Relaxed structures from a DFT study of the intrinsic stacking fault on (111) in a random zinc-blende Ga0.75Al0.25As alloy

They can include metastable forms and reference structures, such as a clean host or a free molecule. Learned potentials proposed many of the starting structures, and made any amorphous part.

The alloy (18 Al, 72 As and 54 Ga atoms), relaxed in r2SCAN:
144
Lattice="12.0311 -6.9461 0 0 13.8923 0 0 -2.3154 19.6789" pbc="T T T"
Ga 10.023 -5.785 0.405
Ga 4.011 -2.318 0.404
Ga 8.021 -2.318 0.404
Al 2.003 1.16 0.402
Al 6.014 1.155 0.407
Ga 10.029 1.154 0.404
Ga 0.004 4.631 0.406
Ga 4.011 4.633 0.406
Ga 8.016 4.63 0.403
Ga 2.005 8.103 0.407
Ga 6.015 8.103 0.406
Al -0.001 11.577 0.405
As 10.027 -5.786 2.862
As 4.009 -2.313 2.861
As 8.02 -2.312 2.86
As 2.005 1.158 2.858
As 6.015 1.157 2.861
As 10.024 1.159 2.861
As 0 4.632 2.861
As 4.012 4.632 2.861
As 8.021 4.633 2.861
As 2.007 8.105 2.862
As 6.016 8.105 2.861
As 0 11.581 2.86
Ga 8.02 -4.628 3.676
Ga 2.006 -1.154 3.683
Ga 6.012 -1.16 3.68
Al 10.026 -1.157 3.678
Ga 0.002 2.318 3.678
Ga 4.008 2.315 3.681
Al 8.018 2.317 3.677
Ga 2.007 5.787 3.676
Ga 6.016 5.79 3.678
Al 10.025 5.791 3.68
Ga 0.001 9.264 3.677
Ga 4.013 9.264 3.677
As 8.021 -4.633 6.133
As 12.029 -4.631 6.133
As 2.005 -1.158 6.138
As 6.015 -1.16 6.136
As 10.024 -1.16 6.133
As 4.012 2.315 6.135
As 8.022 2.313 6.132
As 2.005 5.787 6.134
As 6.018 5.786 6.135
As 10.026 5.788 6.135
As 0.001 9.258 6.135
As 4.011 9.26 6.132
Ga 2.003 3.469 6.949
Al 4.013 6.945 6.95
Ga 6.017 -3.474 6.952
Ga 10.023 -3.475 6.953
Ga 0 0.003 6.953
Ga 4.01 0.001 6.951
Ga 8.019 -0.002 6.955
Al 12.027 -0.004 6.95
Ga 6.019 3.469 6.953
Ga 10.025 3.471 6.955
Ga 8.022 6.946 6.954
Al 2.007 10.418 6.95
As 6.016 -3.471 9.408
As 10.024 -3.472 9.408
As 0 -0.001 9.409
As 4.009 0 9.407
As 8.02 -0.002 9.409
As 2.005 3.475 9.406
As 6.013 3.475 9.408
As 10.03 3.475 9.41
As 0.003 6.946 9.406
As 4.012 6.946 9.406
As 8.02 6.947 9.408
As 2.007 10.421 9.406
Ga 10.026 -5.785 10.228
Ga 4.012 -2.315 10.233
Ga 8.02 -2.316 10.232
Ga 12.029 -2.318 10.231
Ga 2.003 1.161 10.229
Ga 6.014 1.155 10.23
Ga 10.026 1.154 10.23
Al 4.007 4.632 10.234
Al 8.021 4.629 10.23
Ga 2.009 8.106 10.236
Ga 6.016 8.108 10.232
Al 0.006 11.576 10.236
As 10.026 -5.789 12.697
As 4.013 -2.316 12.7
As 8.021 -2.318 12.699
As 12.029 -2.318 12.697
As 2.006 1.157 12.697
As 6.015 1.16 12.698
As 10.023 1.16 12.697
As 4.007 4.632 12.697
As 8.02 4.634 12.695
As 2.006 8.107 12.7
As 6.016 8.106 12.699
As 0.002 11.576 12.7
Ga 6.017 -3.473 13.528
Ga 10.025 -3.478 13.525
Ga 0.001 0.001 13.527
Ga 4.012 -0.003 13.522
Ga 8.02 -0.004 13.523
Al 12.029 0 13.519
Ga 2.004 3.472 13.524
Al 6.014 3.48 13.524
Al 10.024 3.477 13.522
Ga 4.011 6.95 13.525
Ga 8.021 6.951 13.527
Ga 2.01 10.422 13.528
As 12.029 -6.946 15.992
As 6.016 -3.475 15.993
As 10.028 -3.476 15.991
As 4.012 -0.004 15.99
As 8.023 -0.002 15.991
As 2.006 3.474 15.99
As 6.017 3.475 15.989
As 10.022 3.472 15.989
As 0 6.95 15.986
As 4.01 6.948 15.992
As 8.018 6.945 15.993
As 2.004 10.419 15.994
Ga 10.021 -5.791 16.811
Ga 4.01 -2.321 16.811
Ga 8.024 -2.32 16.811
Al 2.007 1.157 16.803
Al 6.017 1.159 16.806
Ga 10.026 1.157 16.814
Al 0.002 4.635 16.805
Ga 4.013 4.634 16.812
Ga 8.021 4.632 16.816
Ga 12.024 4.63 16.812
Ga 2.006 8.104 16.813
Ga 6.014 8.103 16.813
As 10.027 -5.788 19.266
As 4.009 -2.316 19.267
As 8.021 -2.317 19.268
As 2.008 1.158 19.26
As 6.014 1.154 19.262
As 10.025 1.155 19.268
As 0.002 4.629 19.262
As 4.01 4.631 19.268
As 8.02 4.631 19.269
As 12.03 4.631 19.268
As 2.005 8.103 19.267
As 6.016 8.102 19.267

The alloy (18 Al, 72 As and 54 Ga atoms), relaxed in r2SCAN:
144
Lattice="12.0311 -6.9461 0 0 13.8923 0 2.0052 1.1577 19.6792" pbc="T T T"
Ga 8.02 -2.318 0.404
Ga 12.034 -2.315 0.407
Al 2.003 1.16 0.402
Al 6.014 1.156 0.406
Ga 10.029 1.154 0.403
Ga 4.011 4.634 0.406
Ga 8.017 4.63 0.404
Al 12.031 4.631 0.405
Ga 2.005 8.103 0.406
Ga 6.015 8.103 0.406
Ga 10.023 8.107 0.405
Ga 4.011 11.575 0.404
As 8.018 -2.315 2.86
As 12.029 -2.317 2.861
As 2.003 1.156 2.858
As 6.013 1.154 2.861
As 10.022 1.156 2.861
As 4.01 4.629 2.861
As 8.02 4.63 2.861
As 12.029 4.632 2.86
As 2.005 8.102 2.861
As 6.014 8.103 2.86
As 10.025 8.104 2.861
As 4.007 11.576 2.861
Ga 12.032 -4.631 3.678
Ga 6.011 -1.162 3.68
Al 10.024 -1.159 3.678
Ga 4.007 2.313 3.681
Al 8.016 2.315 3.677
Ga 12.031 2.315 3.677
Ga 2.006 5.785 3.676
Ga 6.015 5.788 3.678
Al 10.024 5.789 3.679
Ga 4.011 9.262 3.676
Ga 8.019 9.262 3.676
Ga 2.005 12.736 3.683
As 12.031 -4.629 6.133
As 6.017 -1.157 6.136
As 10.025 -1.157 6.134
As 4.013 2.318 6.135
As 8.024 2.315 6.132
As 12.034 2.315 6.135
As 2.007 5.79 6.134
As 6.019 5.789 6.135
As 10.028 5.791 6.135
As 4.013 9.263 6.132
As 8.023 9.262 6.133
As 2.007 12.737 6.137
Al 4.014 6.947 6.949
Ga 10.025 -3.473 6.953
Ga 4.011 0.003 6.951
Ga 8.02 0 6.957
Al 12.029 -0.002 6.951
Ga 2.004 3.471 6.95
Ga 6.02 3.471 6.952
Ga 10.026 3.474 6.954
Ga 8.024 6.948 6.954
Ga 12.032 6.952 6.954
Al 2.009 10.421 6.95
Ga 6.018 10.42 6.951
As 10.024 -3.471 9.408
As 4.01 0 9.407
As 8.019 -0.002 9.41
As 12.032 -0.001 9.407
As 2.004 3.476 9.407
As 6.013 3.474 9.408
As 10.028 3.473 9.409
As 4.01 6.944 9.405
As 8.019 6.944 9.408
As 12.032 6.944 9.408
As 2.006 10.419 9.406
As 6.016 10.421 9.407
Ga 8.02 -2.316 10.233
Ga 12.028 -2.316 10.232
Ga 2.005 1.162 10.229
Ga 6.014 1.157 10.23
Ga 10.026 1.155 10.232
Al 4.009 4.631 10.234
Al 8.02 4.624 10.231
Al 12.033 4.627 10.235
Ga 2.006 8.102 10.236
Ga 6.013 8.108 10.231
Ga 10.026 8.109 10.227
Ga 4.013 11.577 10.232
As 8.022 -2.315 12.7
As 12.031 -2.318 12.699
As 2.007 1.158 12.698
As 6.018 1.158 12.699
As 10.026 1.155 12.699
As 4.011 4.629 12.699
As 8.02 4.63 12.696
As 12.028 4.63 12.698
As 2.004 8.104 12.7
As 6.014 8.106 12.697
As 10.025 8.107 12.695
As 4.011 11.579 12.698
Ga 10.026 -3.471 13.526
Ga 4.015 0.003 13.523
Ga 8.021 -0.001 13.526
Ga 12.03 -0.005 13.523
Ga 2.006 3.472 13.528
Ga 6.016 3.47 13.53
Ga 10.024 3.468 13.53
Ga 4.01 6.947 13.523
Al 8.02 6.95 13.52
Al 12.03 6.948 13.519
Al 2.003 10.422 13.523
Ga 6.016 10.422 13.524
As 10.024 -3.474 15.993
As 4.009 0.001 15.991
As 8.022 -0.001 15.992
As 12.033 -0.003 15.99
As 2.003 3.473 15.993
As 6.018 3.469 15.994
As 10.029 3.471 15.995
As 4.013 6.949 15.989
As 8.023 6.95 15.986
As 12.028 6.946 15.988
As 2.006 10.423 15.989
As 6.015 10.422 15.991
Ga 8.02 -2.316 16.813
Ga 12.026 -2.318 16.811
Ga 1.999 1.157 16.812
Ga 6.015 1.152 16.811
Ga 10.03 1.153 16.812
Al 4.012 4.632 16.804
Al 8.022 4.634 16.807
Ga 12.032 4.632 16.814
Al 2.008 8.108 16.805
Ga 6.019 8.108 16.812
Ga 10.026 8.106 16.816
Ga 4.012 11.579 16.813
As 8.021 -2.317 19.267
As 12.032 -2.314 19.266
As 2.004 1.158 19.268
As 6.015 1.158 19.267
As 10.027 1.156 19.268
As 4.013 4.632 19.261
As 8.02 4.629 19.263
As 12.031 4.629 19.269
As 2.008 8.103 19.262
As 6.016 8.105 19.268
As 10.025 8.105 19.269
As 4.011 11.577 19.267

The alloy (18 Al, 72 As and 54 Ga atoms), relaxed in r2SCAN:
144
Lattice="12.0311 -6.9461 0 0 13.8923 0 -2.0052 1.1577 19.6789" pbc="T T T"
Ga 10.023 -5.785 0.405
Ga 8.02 -2.318 0.404
Al 2.003 1.161 0.402
Al 6.014 1.156 0.406
Ga 10.029 1.154 0.403
Ga 0.003 4.631 0.407
Ga 4.011 4.633 0.406
Ga 8.016 4.63 0.404
Ga 2.005 8.103 0.406
Ga 6.015 8.103 0.405
Al -0.001 11.577 0.405
Ga 4.011 11.574 0.404
As 10.029 -5.789 2.862
As 4.011 -2.316 2.861
As 8.022 -2.316 2.86
As 2.007 1.156 2.858
As 6.017 1.154 2.861
As 10.026 1.156 2.86
As 0.001 4.629 2.861
As 4.013 4.629 2.861
As 8.023 4.63 2.861
As 2.009 8.102 2.861
As 6.017 8.102 2.86
As 0.002 11.578 2.861
Ga 8.021 -4.63 3.676
Ga 2.007 -1.156 3.684
Ga 6.013 -1.162 3.68
Al 10.027 -1.159 3.678
Ga 0.003 2.315 3.678
Ga 4.009 2.313 3.682
Al 8.019 2.315 3.676
Ga 2.008 5.785 3.676
Ga 6.017 5.788 3.678
Al 10.026 5.789 3.68
Ga 0.002 9.262 3.677
Ga 4.014 9.262 3.676
As 8.019 -4.63 6.133
As 2.004 -1.155 6.138
As 6.013 -1.156 6.136
As 10.021 -1.158 6.134
As -0.004 2.318 6.133
As 4.01 2.318 6.136
As 8.021 2.315 6.132
As 2.003 5.79 6.134
As 6.016 5.789 6.135
As 10.025 5.791 6.135
As -0.001 9.261 6.134
As 4.009 9.262 6.132
Al 4.011 6.947 6.95
Ga 6.015 -3.472 6.95
Ga 10.022 -3.473 6.953
Ga -0.002 0.006 6.953
Ga 4.009 0.003 6.952
Ga 8.017 0.001 6.956
Ga 2.002 3.472 6.95
Ga 6.018 3.472 6.952
Ga 10.024 3.474 6.955
Al -0.005 6.944 6.95
Ga 8.021 6.948 6.954
Al 2.006 10.421 6.95
As 6.016 -3.471 9.407
As 10.025 -3.471 9.408
As 0.002 -0.002 9.408
As 4.01 0 9.408
As 8.02 -0.002 9.409
As 2.005 3.475 9.407
As 6.014 3.474 9.408
As 10.03 3.473 9.41
As 0.002 6.944 9.405
As 4.011 6.944 9.405
As 8.022 6.945 9.409
As 2.007 10.42 9.406
Ga 10.029 -5.784 10.229
Ga 4.012 -2.316 10.233
Ga 8.02 -2.316 10.232
Ga 2.003 1.161 10.229
Ga 6.015 1.157 10.23
Ga 10.027 1.152 10.231
Ga -0.001 4.63 10.232
Al 4.01 4.629 10.235
Al 8.021 4.625 10.23
Ga 2.005 8.105 10.235
Ga 6.016 8.109 10.229
Al 0.005 11.575 10.235
As 10.029 -5.789 12.697
As 4.012 -2.315 12.7
As 8.021 -2.317 12.699
As 2.007 1.157 12.698
As 6.016 1.155 12.698
As 10.024 1.158 12.698
As 0.001 4.629 12.699
As 4.01 4.63 12.698
As 8.018 4.63 12.695
As 2.004 8.106 12.699
As 6.015 8.107 12.696
As 0 11.579 12.699
Ga 6.016 -3.47 13.526
Ga 10.027 -3.474 13.525
Ga 0.005 0.004 13.527
Ga 4.012 0 13.525
Ga 8.02 -0.004 13.524
Ga 2.006 3.469 13.527
Ga 6.015 3.467 13.53
Al 10.025 3.476 13.525
Ga -0.002 6.946 13.519
Al 4.01 6.949 13.521
Al 8.02 6.947 13.518
Ga 2.006 10.422 13.526
As 10.023 -3.473 15.991
As -0.002 0.001 15.993
As 4.011 -0.001 15.992
As 8.022 -0.003 15.991
As 2.006 3.47 15.993
As 6.018 3.471 15.995
As 10.026 3.477 15.99
As 0.001 6.948 15.987
As 4.012 6.95 15.987
As 8.017 6.946 15.986
As 2.005 10.422 15.992
As 6.013 10.419 15.993
Ga 4.009 -2.315 16.813
Ga 8.016 -2.318 16.811
Ga 2.005 1.152 16.811
Ga 6.018 1.153 16.812
Al 10.028 1.162 16.805
Al 0.001 4.632 16.803
Al 4.011 4.634 16.806
Ga 8.021 4.633 16.815
Ga 2.007 8.107 16.811
Ga 6.016 8.106 16.816
Ga 10.019 8.104 16.812
Ga 0.001 11.578 16.813
As 10.024 -5.787 19.268
As 4.01 -2.317 19.267
As 8.021 -2.314 19.266
As 2.004 1.158 19.267
As 6.015 1.156 19.268
As 10.028 1.157 19.262
As 0.002 4.632 19.26
As 4.008 4.628 19.262
As 8.02 4.63 19.269
As 2.004 8.105 19.267
As 6.015 8.105 19.269
As -0.001 11.577 19.267

The alloy (18 Al, 72 As and 54 Ga atoms), relaxed in r2SCAN:
144
Lattice="12.0311 -6.9461 0 0 13.8923 0 2.0052 1.1577 19.6791" pbc="T T T"
Ga 8.021 -2.318 0.408
Ga 12.034 -2.314 0.413
Al 2.002 1.16 0.399
Al 6.012 1.156 0.404
Ga 10.028 1.154 0.408
Ga 4.01 4.635 0.412
Ga 8.016 4.632 0.41
Al 12.032 4.63 0.403
Ga 2.007 8.103 0.412
Ga 6.017 8.104 0.411
Ga 10.024 8.108 0.409
Ga 4.012 11.573 0.408
As 8.02 -2.314 2.864
As 12.031 -2.315 2.866
As 2.005 1.156 2.857
As 6.014 1.155 2.86
As 10.025 1.158 2.864
As 4.012 4.631 2.866
As 8.022 4.632 2.865
As 12.032 4.633 2.86
As 2.008 8.104 2.867
As 6.017 8.104 2.865
As 10.027 8.105 2.865
As 4.009 11.577 2.864
Ga 12.034 -4.631 3.68
Ga 6.012 -1.16 3.682
Al 10.025 -1.158 3.682
Ga 4.007 2.312 3.682
Al 8.016 2.315 3.679
Ga 12.032 2.317 3.68
Ga 2.007 5.786 3.681
Ga 6.016 5.788 3.683
Al 10.026 5.789 3.682
Ga 4.013 9.263 3.68
Ga 8.021 9.264 3.68
Ga 2.005 12.737 3.685
As 12.027 -4.63 6.135
As 6.013 -1.158 6.137
As 10.022 -1.159 6.137
As 4.009 2.315 6.136
As 8.02 2.313 6.134
As 12.031 2.313 6.138
As 2.003 5.788 6.138
As 6.016 5.787 6.139
As 10.025 5.789 6.138
As 4.01 9.26 6.135
As 8.02 9.26 6.137
As 2.003 12.735 6.139
Ga 10.023 -3.474 6.956
Ga 4.008 0.002 6.953
Ga 8.017 -0.001 6.958
Al 12.026 -0.003 6.954
Ga 2.002 3.469 6.952
Ga 6.017 3.469 6.954
Ga 10.024 3.472 6.957
Al 4.012 6.946 6.953
Ga 8.022 6.946 6.958
Ga 12.03 6.951 6.956
Al 2.007 10.42 6.952
Ga 6.016 10.42 6.954
As 10.026 -3.47 9.411
As 4.011 0.001 9.41
As 8.021 -0.001 9.412
As 12.035 0.001 9.411
As 2.005 3.476 9.409
As 6.015 3.475 9.41
As 10.032 3.474 9.413
As 4.014 6.946 9.409
As 8.023 6.946 9.414
As 12.033 6.946 9.411
As 2.009 10.42 9.409
As 6.018 10.422 9.41
Ga 8.021 -2.315 10.229
Ga 12.03 -2.315 10.229
Ga 2.004 1.161 10.225
Ga 6.016 1.157 10.226
Ga 10.026 1.154 10.229
Al 4.009 4.63 10.229
Al 8.023 4.625 10.228
Al 12.038 4.63 10.231
Ga 2.011 8.104 10.234
Ga 6.017 8.11 10.229
Ga 10.027 8.11 10.227
Ga 4.013 11.578 10.229
As 8.019 -2.315 12.684
As 12.028 -2.316 12.684
As 2.003 1.157 12.682
As 6.013 1.157 12.682
As 10.027 1.157 12.685
As 4.011 4.628 12.683
As 8.022 4.631 12.683
As 12.031 4.631 12.684
As 2.005 8.104 12.687
As 6.018 8.102 12.685
As 10.024 8.103 12.684
As 4.011 11.578 12.684
Ga 12.029 -4.63 13.507
Ga 6.015 -1.157 13.507
Ga 10.023 -1.158 13.507
Ga 4.006 2.311 13.509
Ga 8.018 2.309 13.508
Al 12.031 2.318 13.512
Ga 2.004 5.784 13.506
Al 6.015 5.785 13.512
Al 10.029 5.788 13.511
Ga 4.016 9.263 13.505
Ga 8.021 9.265 13.506
Ga 2.007 12.736 13.509
As 12.031 -4.63 15.975
As 6.017 -1.16 15.973
As 10.024 -1.159 15.975
As 4.011 2.314 15.974
As 8.019 2.317 15.975
As 12.028 2.317 15.976
As 2.002 5.788 15.973
As 6.016 5.792 15.974
As 10.028 5.792 15.976
As 4.01 9.261 15.973
As 8.024 9.263 15.975
As 2.007 12.732 15.976
Ga 8.021 -2.316 16.803
Ga 12.028 -2.316 16.801
Ga 2.004 1.156 16.799
Ga 6.016 1.151 16.797
Ga 10.024 1.155 16.803
Al 4.009 4.634 16.796
Al 8.022 4.637 16.8
Ga 12.03 4.633 16.807
Al 2.002 8.104 16.798
Ga 6.018 8.111 16.804
Ga 10.029 8.107 16.805
Ga 4.016 11.575 16.8
As 8.022 -2.317 19.268
As 12.032 -2.314 19.268
As 2.002 1.158 19.266
As 6.013 1.155 19.264
As 10.026 1.156 19.27
As 4.011 4.634 19.263
As 8.018 4.631 19.266
As 12.029 4.629 19.271
As 2.008 8.104 19.265
As 6.017 8.106 19.271
As 10.026 8.105 19.27
As 4.012 11.574 19.267

The alloy (18 Al, 72 As and 54 Ga atoms), relaxed in r2SCAN:
144
Lattice="12.0311 -6.9461 0 0 13.8923 0 -2.0052 1.1577 19.6791" pbc="T T T"
Ga 10.023 -5.784 0.41
Ga 8.02 -2.317 0.408
Al 2.002 1.161 0.399
Al 6.012 1.156 0.403
Ga 10.027 1.154 0.409
Ga 0.002 4.633 0.413
Ga 4.009 4.635 0.412
Ga 8.015 4.631 0.409
Ga 2.006 8.102 0.411
Ga 6.016 8.103 0.411
Al -0.001 11.576 0.404
Ga 4.013 11.574 0.409
As 10.027 -5.787 2.866
As 4.009 -2.315 2.865
As 8.019 -2.314 2.863
As 2.004 1.157 2.857
As 6.013 1.156 2.86
As 10.023 1.158 2.865
As -0.001 4.631 2.866
As 4.011 4.631 2.866
As 8.02 4.632 2.865
As 2.007 8.103 2.866
As 6.016 8.104 2.865
As -0.001 11.579 2.861
Ga 8.02 -4.629 3.68
Ga 2.005 -1.155 3.684
Ga 6.012 -1.159 3.682
Al 10.025 -1.158 3.682
Ga 0.003 2.316 3.68
Ga 4.007 2.312 3.683
Al 8.016 2.315 3.679
Ga 2.007 5.786 3.681
Ga 6.016 5.788 3.683
Al 10.026 5.789 3.683
Ga 0.001 9.263 3.68
Ga 4.013 9.263 3.68
As 8.023 -4.632 6.137
As 2.007 -1.157 6.139
As 6.016 -1.158 6.138
As 10.025 -1.159 6.137
As -0.001 2.316 6.135
As 4.013 2.315 6.136
As 8.024 2.314 6.135
As 2.007 5.789 6.138
As 6.02 5.787 6.139
As 10.028 5.789 6.138
As 0.003 9.26 6.138
As 4.013 9.26 6.135
Ga 6.018 -3.473 6.954
Ga 10.025 -3.474 6.956
Ga 0.001 0.004 6.956
Ga 4.011 0.002 6.953
Ga 8.019 -0.001 6.958
Ga 2.004 3.469 6.951
Ga 6.02 3.469 6.955
Ga 10.026 3.472 6.957
Al -0.003 6.943 6.954
Al 4.015 6.945 6.953
Ga 8.024 6.946 6.958
Al 2.009 10.42 6.953
As 6.014 -3.47 9.41
As 10.023 -3.47 9.41
As -0.002 0 9.411
As 4.008 0.001 9.41
As 8.018 -0.001 9.412
As 2.002 3.476 9.408
As 6.011 3.475 9.411
As 10.028 3.474 9.413
As 0 6.947 9.41
As 4.011 6.945 9.409
As 8.019 6.946 9.414
As 2.006 10.42 9.409
Ga 10.025 -5.782 10.226
Ga 4.01 -2.315 10.23
Ga 8.018 -2.315 10.229
Ga 2.001 1.161 10.225
Ga 6.013 1.157 10.226
Ga 10.024 1.154 10.23
Ga -0.003 4.631 10.229
Al 4.006 4.63 10.23
Al 8.02 4.624 10.227
Ga 2.008 8.104 10.233
Ga 6.015 8.11 10.23
Al 0.004 11.576 10.231
As 4.012 -2.316 12.685
As 8.019 -2.315 12.684
As 2.005 1.157 12.682
As 6.014 1.156 12.683
As 10.028 1.159 12.685
As 0 4.63 12.683
As 4.013 4.629 12.684
As 8.022 4.631 12.683
As 2.007 8.104 12.686
As 6.019 8.102 12.686
As 10.025 8.102 12.684
As 0.001 11.577 12.685
Ga 8.022 -4.627 13.507
Ga 2.008 -1.156 13.508
Ga 6.015 -1.157 13.508
Ga 10.022 -1.159 13.504
Ga -0.001 2.314 13.506
Ga 4.008 2.311 13.51
Ga 8.017 2.312 13.508
Ga 2.007 5.787 13.506
Al 6.018 5.785 13.513
Al 10.028 5.787 13.511
Al 0.005 9.264 13.512
Ga 4.014 9.261 13.506
As 8.022 -4.629 15.975
As 6.015 -1.159 15.975
As 10.022 -1.157 15.972
As 0.001 2.314 15.973
As 4.009 2.316 15.975
As 8.019 2.318 15.976
As 2.005 5.79 15.972
As 6.018 5.791 15.976
As 10.028 5.786 15.976
As 0.001 9.262 15.975
As 4.014 9.261 15.975
As 2.007 12.731 15.975
Ga 4.012 -2.317 16.802
Ga 8.019 -2.316 16.802
Ga 2.005 1.151 16.798
Ga 6.015 1.156 16.801
Al 10.025 1.159 16.798
Al -0.003 4.634 16.793
Al 4.012 4.637 16.798
Ga 8.02 4.632 16.807
Ga 2.009 8.107 16.803
Ga 6.019 8.107 16.805
Ga 10.025 8.103 16.802
Ga 0.005 11.577 16.807
As 10.022 -5.787 19.268
As 4.012 -2.317 19.268
As 8.021 -2.313 19.269
As 2.002 1.155 19.264
As 6.015 1.156 19.268
As 10.026 1.158 19.265
As 0 4.635 19.261
As 4.006 4.631 19.264
As 8.018 4.628 19.271
As 2.006 8.105 19.27
As 6.016 8.105 19.27
As 0.002 11.575 19.27

The alloy (18 Al, 72 As and 54 Ga atoms), relaxed in r2SCAN:
144
Lattice="12.0311 -6.9461 0 0 13.8923 0 0 -2.3154 19.6791" pbc="T T T"
Ga 10.024 -5.785 0.41
Ga 4.012 -2.319 0.409
Ga 8.021 -2.317 0.409
Al 2.003 1.16 0.399
Al 6.012 1.156 0.403
Ga 10.027 1.154 0.408
Ga 0.003 4.633 0.413
Ga 4.01 4.635 0.412
Ga 8.015 4.63 0.41
Ga 2.005 8.101 0.412
Ga 6.016 8.103 0.41
Al 0 11.575 0.403
As 10.027 -5.788 2.866
As 4.009 -2.315 2.864
As 8.02 -2.314 2.864
As 2.005 1.156 2.857
As 6.014 1.155 2.86
As 10.024 1.158 2.864
As 0 4.631 2.866
As 4.012 4.63 2.866
As 8.021 4.631 2.866
As 2.007 8.103 2.866
As 6.017 8.103 2.865
As 0 11.578 2.86
Ga 8.02 -4.629 3.68
Ga 2.005 -1.155 3.684
Ga 6.012 -1.159 3.682
Al 10.025 -1.158 3.682
Ga 0.003 2.316 3.68
Ga 4.007 2.312 3.683
Al 8.016 2.315 3.679
Ga 2.007 5.785 3.681
Ga 6.016 5.789 3.683
Al 10.026 5.789 3.682
Ga 0.001 9.263 3.68
Ga 4.013 9.263 3.68
As 8.021 -4.629 6.137
As 12.029 -4.628 6.135
As 2.005 -1.154 6.139
As 6.015 -1.155 6.137
As 10.023 -1.156 6.137
As 4.011 2.318 6.137
As 8.022 2.316 6.135
As 2.005 5.792 6.138
As 6.018 5.79 6.14
As 10.027 5.792 6.138
As 0.001 9.262 6.138
As 4.011 9.263 6.135
Ga 6.017 -3.471 6.953
Ga 10.024 -3.472 6.956
Ga 0 0.006 6.956
Ga 4.01 0.004 6.953
Ga 8.018 0.001 6.958
Al 12.027 -0.001 6.954
Ga 2.003 3.472 6.952
Ga 6.018 3.471 6.955
Ga 10.025 3.474 6.957
Al 4.013 6.948 6.953
Ga 8.023 6.949 6.959
Al 2.008 10.422 6.952
As 6.016 -3.473 9.41
As 10.025 -3.473 9.411
As 0 -0.003 9.411
As 4.01 -0.002 9.409
As 8.019 -0.004 9.412
As 2.003 3.473 9.409
As 6.013 3.472 9.411
As 10.03 3.471 9.413
As 0.002 6.944 9.411
As 4.012 6.942 9.41
As 8.021 6.943 9.414
As 2.007 10.417 9.408
Ga 10.026 -5.784 10.227
Ga 4.012 -2.317 10.228
Ga 8.02 -2.318 10.228
Ga 12.029 -2.317 10.23
Ga 2.003 1.159 10.225
Ga 6.015 1.155 10.227
Ga 10.025 1.152 10.228
Al 4.007 4.627 10.23
Al 8.021 4.622 10.228
Ga 2.009 8.101 10.233
Ga 6.016 8.108 10.23
Al 0.006 11.573 10.231
As 10.024 -5.789 12.684
As 4.012 -2.315 12.683
As 8.02 -2.314 12.684
As 2.004 1.158 12.682
As 6.014 1.158 12.683
As 10.028 1.16 12.684
As -0.001 4.633 12.684
As 4.011 4.631 12.683
As 8.022 4.633 12.684
As 2.006 8.104 12.686
As 6.018 8.102 12.686
As 0 11.577 12.685
Ga 8.021 -4.626 13.507
Ga 12.028 -4.63 13.504
Ga 2.008 -1.158 13.508
Ga 6.015 -1.159 13.508
Ga 10.022 -1.156 13.506
Ga 4.007 2.316 13.507
Ga 8.021 2.313 13.508
Ga 2.007 5.788 13.508
Al 6.015 5.785 13.513
Al 10.027 5.787 13.511
Al 0.003 9.263 13.511
Ga 4.014 9.262 13.505
As 8.02 -4.631 15.976
As 12.027 -4.631 15.972
As 2.007 -1.159 15.974
As 6.014 -1.157 15.974
As 10.023 -1.155 15.974
As 4.009 2.318 15.973
As 8.022 2.319 15.975
As 2.005 5.788 15.974
As 6.019 5.789 15.977
As 10.027 5.79 15.977
As 0.002 9.259 15.976
As 4.013 9.258 15.973
Ga 10.023 -5.789 16.805
Ga 4.011 -2.323 16.797
Ga 8.02 -2.317 16.801
Al 12.027 -2.315 16.795
Al 2.003 1.161 16.794
Al 6.015 1.163 16.796
Ga 10.024 1.16 16.803
Ga 4.013 4.636 16.803
Ga 8.024 4.633 16.807
Ga 2.011 8.103 16.803
Ga 6.017 8.104 16.805
Ga 0 11.575 16.805
As 10.027 -5.786 19.27
As 4.009 -2.319 19.264
As 8.021 -2.317 19.268
As 2.006 1.161 19.262
As 6.012 1.159 19.263
As 10.022 1.155 19.269
As 0.001 4.631 19.263
As 4.01 4.632 19.27
As 8.021 4.63 19.271
As 12.029 4.631 19.27
As 2.007 8.1 19.268
As 6.018 8.102 19.27
